Relaxed structures: amorphous Si62Al27Ca11 oxynitride with 37% N

A learned potential made each cell by melting and quenching, and DFT then relaxed it at 0 K.

A cell of the glass, with its volume free (Al11Ca5N23O39Si26), relaxed in r2SCAN+rVV10:
104
Lattice="10.7564 0 0 0 10.7564 0 0 0 10.7564" pbc="T T T"
N 4.843 0.288 0.016
Al 0.508 3.663 0.122
N 9.904 5.044 0.231
Si 4.557 5.252 0.413
Si 8.152 9.871 0.416
Si 9.867 0.883 0.757
O 7.488 3.688 0.88
N 0.379 8.321 0.971
O 1.478 5.228 1.137
O 7.698 8.553 1.128
O 5.627 6.172 1.171
Al 0.242 6.491 1.157
N 1.773 2.757 1.32
Si 8.759 4.569 1.406
N 8.282 0.455 1.487
N 3.866 8.878 1.56
Si 4.447 10.505 1.557
O 3.912 4.409 1.74
Al 7.043 7.079 1.743
N 0.41 0.348 1.763
Si 2.299 4.198 2.017
O 3.261 0.734 2.212
Si 1.712 1.342 2.223
Si 0.331 9.409 2.216
N 8.332 5.93 2.273
O 9.573 3.47 2.443
Si 2.932 8.433 2.843
Si 7.337 0.518 2.922
O 0.181 6.37 3.028
O 2.669 6.861 3.003
N 5.634 10.714 2.978
O 6.271 7.625 3.24
O 1.622 9.284 3.195
O 9.925 9.168 3.31
O 7.481 2.07 3.46
O 2.112 4.498 3.624
Ca 4.695 5.745 3.555
O 1.723 1.733 3.839
Si 8.845 2.931 3.814
Al 9.301 5.908 3.825
Ca 4.217 2.127 4.075
Si 1.437 5.971 4.119
O 3.692 9.084 4.252
N 7.905 10.453 4.309
O 5.54 3.779 4.507
Si 5.26 9.872 4.528
Si 9.03 9.155 4.62
N 8.413 4.329 4.666
N 9.805 1.776 4.783
Si 6.868 7.504 4.752
N 8.616 7.477 4.915
Si 0.791 1.524 5.193
O 0.065 5.573 5.171
O 6.347 6.034 5.162
Si 6.795 4.443 5.325
O 2.492 6.463 5.322
Si 8.65 0.685 5.532
N 6.048 8.769 5.519
N 4.262 0.188 5.617
Si 2.822 9.901 5.555
N 1.281 10.633 5.655
N 9.438 10.016 6.134
O 0.272 8.065 6.178
O 1.098 2.564 6.335
Al 10.001 6.704 6.309
O 7.738 1.405 6.64
Ca 9.997 3.725 6.635
Si 0.267 9.607 6.671
Si 2.931 7.027 6.783
N 2.79 8.791 6.859
N 6.889 4.185 6.971
O 4.477 6.842 7.103
Al 5.561 8.191 7.25
Si 4.563 0.407 7.337
Al 6.729 2.515 7.599
O 7.051 7.374 7.633
O 5.046 1.909 7.684
N 9.389 5.733 7.681
Al 7.509 5.689 7.845
O 2.097 6.152 7.845
N 5.49 9.937 8.01
O 3.072 0.349 8.139
Ca 8.211 9.197 8.095
Si 2.297 9.623 8.339
N 0.597 9.685 8.35
O 7.193 2.571 9.267
Si 2.037 5.741 9.425
Al 9.662 6.148 9.449
O 1.662 4.13 9.536
O 9.281 7.885 9.535
O 7.421 5.29 9.572
Ca 3.678 2.194 9.727
O 2.679 8.872 9.682
Si 5.624 9.94 9.736
O 0.713 6.669 9.824
Al 0.056 8.685 9.941
O 7.257 10.193 9.864
O 5.395 8.37 10.048
Si 6.892 3.864 10.147
O 5.211 3.996 10.302
N 3.446 6.183 10.319
O 9.665 10.263 10.512
O 10.217 2.2 10.688
Al 3.824 7.979 10.663

A cell of the glass, with its volume free (Al11Ca4N21O37Si24), relaxed in r2SCAN+rVV10:
97
Lattice="10.4616 0 0 0 10.4616 0 0 0 10.4616" pbc="T T T"
Si 8.117 0.098 0.193
O 7.539 6.802 0.518
Al 3.068 7.43 0.593
Ca 1.207 4.658 0.691
Al 2.473 10.289 0.67
N 4.107 0.828 0.816
N 5.642 5.043 0.778
N 9.904 8.217 0.926
O 3.314 3.534 1.092
O 7.473 9.304 1.126
O 8.828 1.107 1.258
Si 10.419 1.47 1.252
Si 8.32 7.852 1.451
N 0.937 0.15 1.629
O 3.039 8.86 1.632
Si 3.966 2.192 1.892
O 3.272 6.275 1.922
O 8.267 3.591 2.021
Al 6.568 3.9 2.169
Si 0.147 9.244 2.209
O 5.48 2.517 2.338
Ca 5.416 9.732 2.281
Al 5.056 6.169 2.353
O 0.248 2.548 2.539
O 10.303 5.108 2.738
O 2.91 1.785 3.037
Si 9.489 3.684 3.045
O 0.992 8.02 3.016
N 8.534 7.446 3.117
Al 2.873 7.646 3.133
O 9.44 9.834 3.237
N 6.281 5.252 3.291
N 4.762 7.755 3.437
Al 10.195 6.696 3.49
Si 1.585 2.136 3.965
Si 8.478 8.819 4.148
O 2.363 6.464 4.402
N 6.868 9.335 4.376
O 9.169 3.232 4.543
N 1.647 3.671 4.573
N 0.942 0.871 4.802
O 4.224 4.811 4.782
Si 5.725 8.045 4.822
Si 5.824 5.175 4.867
Si 2.656 4.869 5.048
O 0.019 6.59 5.243
O 5.65 1.474 5.442
Ca 9.243 1.061 5.62
O 9.228 8.814 5.591
N 6.171 6.633 5.72
O 6.439 3.993 5.768
Si 1.535 6.985 5.818
Al 6.247 10.367 5.837
O 4.972 9.09 5.907
Ca 10.213 4.488 6.034
N 1.834 8.625 6.003
Si 1.431 10.408 6.13
Si 5.587 2.774 6.417
N 2.081 5.49 6.594
N 2.979 0.315 6.683
Al 3.459 9.011 6.846
N 4.009 3.082 6.943
O 7.487 0.298 7.002
Al 9.106 7.897 7.135
Si 6.978 6.645 7.283
N 0.325 0.4 7.437
N 8.607 5.974 7.394
O 7.393 8.2 7.465
Si 3.311 1.659 7.586
O 6.449 2.515 7.763
Al 2.841 4.265 7.785
O 3.798 7.586 7.777
Si 7.485 1.389 8.218
O 8.927 2.055 8.234
O 2.023 2.589 8.251
O 10.356 4.041 8.284
N 10.36 8.166 8.471
O 4.313 0.847 8.641
Al 0.204 2.235 8.578
N 6.047 6.106 8.623
Si 9.15 5.055 8.731
Si 0.255 9.816 8.761
Si 4.445 6.647 8.882
N 3.529 5.154 9.293
O 7.896 4.508 9.633
O 1.67 9.87 9.62
O 9.344 10.268 9.637
N 6.826 0.781 9.76
Si 5.156 1.285 9.934
O 5.148 2.901 9.911
O 9.931 5.897 9.928
Si 0.087 7.411 9.979
Si 6.804 5.63 10.1
O 4.547 7.566 10.235
O 0.412 2.318 10.405
Si 4.374 4.202 10.429
O 1.584 6.968 10.396

A cell of the glass, with its volume free (Al11Ca4N23O38Si26), relaxed in r2SCAN+rVV10:
102
Lattice="10.8367 0 0 0 10.8367 0 0 0 10.8367" pbc="T T T"
N 8.23 0.497 0.084
O 0.314 4.906 0.213
O 6.588 4.887 0.31
O 3.802 1.358 0.426
Si 4.48 8.894 0.536
O 5.68 10.127 0.508
O 10.788 0.152 0.551
N 8.798 3.425 0.577
O 2.898 5.537 0.73
O 8.835 6.165 0.676
Si 5.459 3.731 0.76
Si 7.894 1.974 0.958
Si 8.025 4.855 1.109
N 6.249 2.259 1.217
Si 9.36 0.041 1.312
Al 10.581 6.218 1.252
O 10.815 7.918 1.258
Ca 1.977 0.804 1.476
Al 5.034 0.778 1.506
O 4.753 4.327 2.073
O 4.131 8.374 2.079
Al 3.026 4.668 2.199
O 8.743 1.369 2.312
O 2.245 3.15 2.558
Si 0.065 8.851 2.575
O 1.52 9.582 2.558
O 7.553 4.986 2.664
N 9.552 9.9 2.653
N 3.902 0.224 2.789
O 0.185 5.69 2.851
Ca 5.288 6.51 2.959
Al 3.162 9.346 3.123
O 3.123 5.698 3.642
O 6.434 8.079 3.791
Al 8.84 0.285 3.873
O 0.009 3.191 3.888
Si 1.603 2.869 4.013
O 10.813 8.054 3.99
Si 7.972 4.9 4.235
Si 10.759 6.464 4.246
Si 3.475 0.507 4.386
N 1.843 1.192 4.421
O 8.313 3.337 4.534
N 7.209 10.651 4.549
N 9.176 6.04 4.744
Si 6.85 9.036 4.942
N 3.283 9.685 4.934
N 9.884 1.142 5.126
O 4.751 1.225 5.131
Si 9.759 2.83 5.053
Si 2.57 5.483 5.176
N 2.114 3.821 5.347
N 6.803 5.529 5.29
O 1.108 6.24 5.376
Si 0.625 0.743 5.631
Si 6.12 0.509 5.655
Si 8.071 6.562 5.96
N 7.751 8.222 6.222
N 3.784 5.973 6.253
O 0.567 10.081 6.279
N 5.632 9.678 6.359
N 10.231 3.714 6.503
Al 5.515 5.24 6.532
Si 3.797 9.589 6.53
O 6.843 1.593 6.558
Si 1.14 3.456 6.756
N 1.169 1.757 6.953
O 3.473 0.202 7.227
O 8.563 5.854 7.387
Si 6.516 8.542 7.425
N 5.231 3.741 7.549
Si 9.074 4.282 7.646
Si 4.042 6.956 7.625
N 5.767 6.995 7.654
N 3.322 8.472 7.74
Si 6.408 2.517 7.847
Si 0.172 9.854 7.854
Si 2.292 1.012 7.976
O 7.857 3.323 8.03
O 1.842 4.3 7.957
O 0.46 8.365 8.349
O 9.722 10.644 8.449
Al 3.633 4.015 8.491
O 3.104 2.203 8.751
Ca 0.708 6.202 8.758
O 3.633 5.846 8.917
O 6.913 9.17 8.892
N 1.395 10.704 8.888
O 9.846 4.582 9.043
N 6.039 1.361 9.071
Al 2.239 8.992 9.287
Al 10.632 0.674 9.701
Al 4.482 1.871 9.808
Ca 6.879 6.827 9.812
Al 6.809 10.71 9.86
O 0.04 2.372 9.957
O 2.082 7.397 10.069
O 4.536 3.642 10.236
Si 10.209 3.741 10.426
Si 3.422 6.568 10.474
N 4.873 7.409 10.679
O 3.223 9.626 10.656

A cell of the glass, with its volume free (Al11Ca5N23O39Si26), relaxed in r2SCAN+rVV10:
104
Lattice="10.7029 0 0 0 10.7029 0 0 0 10.7029" pbc="T T T"
Al 0.94 1.073 0.035
O 8.806 3.464 0.111
Si 7.102 8.747 0.138
O 1.946 7.47 0.339
Si 8.924 0.211 0.38
O 6.449 4.207 0.476
Ca 10.571 8.204 0.512
N 4.847 1.641 0.61
Al 1.743 5.67 0.604
Si 4.837 10.681 0.798
O 0.021 5.687 0.88
O 4.374 6.744 0.886
O 10.437 0.076 1.03
O 7.636 0.456 1.313
O 2.045 1.503 1.306
Si 5.466 2.994 1.278
Si 7.856 3.738 1.362
O 6.835 8.187 1.625
O 9.026 7.123 1.863
O 4.652 4.173 2.154
Si 9.839 5.737 2.234
N 6.828 2.741 2.33
N 2.42 5.548 2.273
Si 4.06 5.713 2.255
N 4.712 10.034 2.332
N 8.914 4.37 2.602
Si 7.531 1.249 2.783
Si 1.801 2.007 2.82
Si 8.022 8.05 2.782
Ca 2.516 9.713 2.816
N 9.196 1.585 2.921
O 0.309 8.884 2.861
N 0.826 3.419 3.017
O 8.595 9.501 3.145
Al 10.109 10.607 3.261
O 1.057 0.69 3.491
Si 9.849 3.052 3.457
Si 1.455 4.958 3.504
N 0.124 6.097 3.568
O 3.123 2.086 3.777
N 4.507 6.384 3.75
Si 5.224 10.241 3.905
N 6.499 0.691 4.046
Si 0.504 7.705 3.979
O 2.132 7.786 4.142
N 7.685 7.147 4.155
Ca 5.472 2.824 4.419
Al 5.875 7.128 4.611
O 5.826 8.866 4.64
Si 3.169 6.656 4.797
O 2.297 5.252 4.916
N 3.798 10.297 5.011
O 9.765 0.09 5.054
N 10.07 2.878 5.153
Al 2.869 1.188 5.337
O 10.442 8.177 5.333
Ca 7.749 9.892 5.433
Si 8.088 6.501 5.652
Si 10.463 1.358 5.79
O 9.108 5.323 5.845
O 6.454 6.003 5.964
O 4.023 2.301 6.157
N 3.65 7.419 6.223
O 7.281 3.346 6.306
Si 3.895 9.181 6.344
N 1.32 0.932 6.357
Al 9.025 3.664 6.381
Si 10.166 8.136 6.947
N 8.474 7.58 7.007
Al 6.397 4.566 7.118
O 9.511 1.547 7.212
O 5.2 9.388 7.305
N 2.587 9.414 7.533
N 0.606 6.988 7.592
Al 2.475 7.502 7.714
N 10.307 9.702 7.69
Si 1.207 10.501 7.66
Si 4.041 2.543 7.755
O 7.66 10.363 7.81
O 5.05 3.836 7.993
O 9.808 4.153 8.09
Si 9.136 0.227 8.153
O 2.58 3.164 8.208
O 7.11 5.482 8.413
Si 10.524 5.704 8.434
O 4.26 1.124 8.49
Si 7.914 6.888 8.541
Al 6.317 9.527 8.566
O 3.553 7.143 9.121
Al 3.233 10.506 9.077
N 1.492 0.278 9.257
O 1.084 5.173 9.313
O 9.347 6.504 9.296
N 6.867 7.889 9.404
Al 9.649 2.867 9.468
Si 1.899 3.742 9.516
N 9.189 1.051 9.64
Ca 5.141 5.428 9.755
O 0.668 2.776 10.043
O 6.154 10.041 10.371
O 2.904 4.404 10.582
Si 3.475 7.866 10.616
N 3.733 9.554 10.59
O 8.655 9.306 10.695

A cell of the glass, with its volume free (Al11Ca4N21O37Si24), relaxed in r2SCAN+rVV10:
97
Lattice="10.4945 0 0 0 10.4945 0 0 0 10.4945" pbc="T T T"
Al 8.772 1.931 0.05
O 2.7 3.541 0.146
O 3.885 6.366 0.133
Si 2.747 1.917 0.224
O 8.97 6.186 0.163
Al 6.362 3.552 0.295
Al 2.91 7.949 0.474
O 6.377 9.784 0.487
Si 7.57 8.678 0.829
O 7.123 1.955 0.939
Si 9.054 4.749 0.916
Al 3.508 4.88 1.033
N 1.261 7.209 0.968
Al 0.099 8.651 0.976
Si 4.992 10.357 1.109
O 7.499 4.473 1.298
O 9.709 1.373 1.398
O 5.046 4.091 1.491
N 3.765 9.3 1.522
N 0.074 4.704 1.619
O 6.896 7.417 1.633
O 2.463 1.445 1.736
N 8.955 9.246 1.676
O 1.145 9.71 1.892
Si 1.052 6.003 2.127
Si 2.571 10.295 2.243
Si 9.359 0.23 2.559
N 5.348 0.7 2.55
Si 6.812 1.597 2.575
Ca 0.668 2.76 2.641
N 2.604 5.329 2.555
Si 5.609 4.274 3.08
Si 7.208 6.801 3.119
O 8.581 5.932 3.171
O 6.58 3.025 3.33
N 7.995 0.78 3.44
O 0.117 0.661 3.618
N 5.984 5.777 3.714
O 0.54 6.397 3.674
N 2.96 0.208 3.84
O 4.257 3.989 4.023
Si 4.673 0.177 4.093
O 7.423 8.084 4.091
Si 2.966 5.055 4.166
Si 9.758 5.519 4.202
O 10.015 3.902 4.368
Si 1.437 0.431 4.641
N 5.026 9.234 5.001
O 1.976 4.287 5.141
Al 7.543 0.846 5.242
O 1.127 9.46 5.196
N 5.523 1.231 5.292
O 3.572 6.132 5.375
Si 6.539 8.477 5.389
Al 5.47 5.811 5.532
N 1.586 1.793 5.579
Al 0.577 3.329 5.688
O 9.408 5.979 5.705
Ca 3.881 2.815 5.925
O 8.718 1.605 6.257
O 6.259 7.146 6.258
N 7.155 9.799 6.329
Si 5.474 10.346 6.357
O 5.664 4.412 6.6
Si 1.17 9.065 6.756
Si 2.753 6.567 6.903
Si 10.133 6.657 6.978
O 1.198 5.966 7.128
N 2.717 8.249 7.051
N 10.253 8.259 7.065
Al 1.531 1.72 7.464
N 0.166 3.065 7.515
Si 9.049 2.473 7.59
O 7.99 3.705 7.602
N 1.099 10.477 7.707
N 4.575 0.01 7.769
O 3.131 2.338 8.026
Si 6.501 4.187 8.019
O 3.679 5.788 7.958
Ca 8.849 9.722 8.083
O 9.235 6.123 8.248
Si 3.739 9.045 8.276
Al 4.622 1.648 8.701
O 4.94 8.1 8.786
O 8.769 1.417 8.87
N 6.602 5.645 9.028
N 5.789 3.048 9.088
Al 4.885 6.425 9.096
Ca 0.654 4.616 9.269
Si 8.064 6.513 9.342
Si 1.308 10.142 9.335
N 2.652 9.172 9.586
O 7.85 8.135 9.728
O 1.543 1.251 9.859
O 10.449 9.504 9.929
O 9.24 3.586 10.222
O 4.261 1.143 10.459

A cell of the glass, with its volume free (Al11Ca5N23O39Si26), relaxed in r2SCAN+rVV10:
104
Lattice="10.8746 0 0 0 10.8746 0 0 0 10.8746" pbc="T T T"
O 3.234 10.804 0.016
Ca 8.736 5.318 0.062
N 9.494 0.591 0.173
Al 5.34 1.85 0.394
Si 7.892 0.543 0.65
Si 4.356 6.993 0.562
O 10.818 6.604 0.66
O 7.349 9.91 0.757
Al 0.007 10.455 0.838
O 4.926 3.386 0.939
N 2.67 6.821 0.87
O 4.778 8.546 0.918
O 9.813 3.203 1.125
O 10.061 8.99 1.185
Si 0.514 3.69 1.251
O 7.496 4.059 1.423
Al 3.959 10 1.418
O 1.586 2.487 1.533
O 5.275 6.161 1.624
Al 5.814 4.519 1.901
Si 10.28 7.573 1.881
Ca 6.923 8.068 1.897
N 5.007 0.701 2.043
O 1.032 0.066 2.239
N 7.73 1.4 2.175
Si 8.457 2.977 2.186
O 8.904 6.855 2.272
O 0.434 4.535 2.631
Al 2.26 7.337 2.608
Si 1.421 1.558 2.85
O 2.912 9.077 2.757
O 0.557 7.745 3.05
Si 6.573 0.42 3.106
Si 4.388 1.72 3.422
O 2.597 5.929 3.53
O 6.516 4.87 3.581
N 7.1 9.793 3.553
N 4.327 3.459 3.682
N 2.801 1.053 3.82
N 8.912 3.501 3.753
Al 1.94 10.102 3.841
N 0.316 2.192 3.951
Si 10.618 3.843 3.96
Ca 8.456 5.822 4.164
Si 3.265 4.755 4.344
N 5.738 1.231 4.424
Si 5.555 4.271 4.717
O 0.324 10.455 4.671
O 8.12 7.747 5.017
N 10.702 5.008 5.145
Si 7.33 9.16 5.083
Si 10.814 1.106 5.254
N 4.5 5.431 5.31
O 2.314 3.849 5.351
Al 8.347 3.06 5.505
Ca 10.304 8.445 5.481
O 2.796 9.972 5.589
Al 2.778 0.909 5.764
N 9.276 1.494 5.905
N 6.413 3.361 5.938
O 6.014 9.268 5.997
Si 5.791 1.712 6.087
O 8.485 9.908 6.098
N 1.124 1.32 6.481
N 4.209 1.527 6.686
Si 10.207 4.904 6.705
N 8.647 4.356 6.797
Si 8.461 0.428 6.941
Si 2.248 4.393 6.884
Al 4.196 6.341 6.854
Si 2.642 9.131 7.042
N 2.393 6.003 7.086
N 1.149 8.421 7.077
O 4.023 8.139 7.211
N 6.917 1.127 7.32
O 0.76 3.819 7.499
Al 6.978 4.569 7.498
O 10.524 6.253 7.561
Al 5.64 8.896 7.623
O 5.64 5.749 7.68
O 3.41 3.76 7.837
Si 1.166 6.921 7.79
Si 0.905 2.148 7.925
Si 3.698 2.204 8.168
O 6.772 7.782 8.349
O 2.933 10.127 8.302
O 9.099 10.77 8.398
O 10.436 2.002 8.797
O 5.84 10.144 8.842
Si 6.237 0.827 8.919
N 2.255 1.709 8.903
O 4.89 1.851 9.229
O 7.254 4.996 9.208
Si 6.386 6.457 9.301
O 1.368 6.813 9.395
Si 10.154 0.566 9.524
Si 2.277 0.074 9.576
Ca 8.07 8.954 9.788
O 4.836 6.589 9.928
N 0.687 10.56 9.958
N 6.891 1.321 10.387
O 7.341 7.019 10.621
O 1.087 4.545 10.871
Si 1.387 6.195 10.862
